Relaxed crystal structures

LuB3C3 (P63/mcm), relaxed in r2SCAN:
{"group": "P6_3/mcm", "cell": {"a": 4.718, "c": 7.947}, "sites": [["Lu", "2b", 0, 0, 0], ["B", "6g", 0.3426, 0, 0.25], ["C", "6g", 0.6698, 0, 0.25]]}

AcB3C3 (Pm-3n), relaxed in HSEsol:
{"group": "Pm-3n", "cell": {"a": 4.943}, "sites": [["Ac", "2a", 0, 0, 0], ["B", "6c", 0.25, 0, 0.5], ["C", "6d", 0.25, 0.5, 0]]}
